Ca2Pd3Cu (R-3m)

Ca2Pd3Cu was built from Ca2Pd3Ag (R-3m; itself a constructed crystal) by replacing Ag by Cu.

How was it computed?
We optimised the atoms and lattice with plane-wave r2SCAN, keeping the symmetry. For comparison we relaxed it with the hybrid HSE06.

Computing times, on virtual CPUs of a shared AMD EPYC server
Method | k-points | One run
r2SCAN | 9×9×9 | 44 s on 1 CPU
r2SCAN+SOC | 9×9×9 | 55 s on 2 CPUs
HSE06 | 7×7×7 | 36 s on 6 CPUs
One run is the wall time to compute the 6-atom cell from scratch, at fixed geometry with those k-points, plus any analysis of its bands, orbitals and charges, which differs between methods.

The plasma energy is the unscreened one, from the bands' slopes on the Fermi surface, which was sampled on a fine grid of its own, and not on the k-mesh. It is not the plasmon's energy, which is shifted by transitions between bands. Among metals that have been measured, Drude fits to optical data mostly come within 10% of such values for simple and noble metals. They are up to about 40% lower for transition metals and their compounds, and lower still for strongly correlated ones. The mean over directions is a root mean square. The resistivity is only the part that phonons cause in a perfect, ordered crystal, by the Boltzmann equation with harmonic phonons and no thermal expansion. In tests, half of 74 compounds measured 1.1 to 2 times r2SCAN's value, or 1.2 to 2.1 times PBEsol's, in part from their defects. A quarter measured more, carbides often several times as much, and a few about a third less than was computed. The mean over directions is the inverse of the mean conductivity, and is near a polycrystal's value. HSE06 tends to make a metal's bands too wide and its moments too large, so a GGA is often nearer to measurement.

Where are the atoms?
The crystal is trigonal (R-3m). Its primitive cell in extended XYZ format, in Å:
6
Lattice="2.7526 1.5892 4.1604 -2.7526 1.5892 4.1604 0 -3.1785 4.1604" pbc="T T T"
Ca 0 0 4.653
Ca 0 0 7.828
Pd 0 -1.589 2.08
Pd 1.376 0.795 2.08
Pd -1.376 0.795 2.08
Cu 0 0 0

What does the calculation predict?
Formation energy (eV/atom): r2SCAN gives −0.634, HSE06 gives −0.703
Volume per atom (Å³): r2SCAN gives 18.20, HSE06 gives 18.62
Resistivity from phonons at 300 K (mean over directions), in μΩ cm: r2SCAN gives 10.0
Drude plasma energy (mean over directions), in eV: r2SCAN gives 4.29

It has no band gap in r2SCAN. It has none in HSE06 either.

What is known of its stability?
At 0 K, r2SCAN finds no imaginary vibration in a supercell of 48 atoms.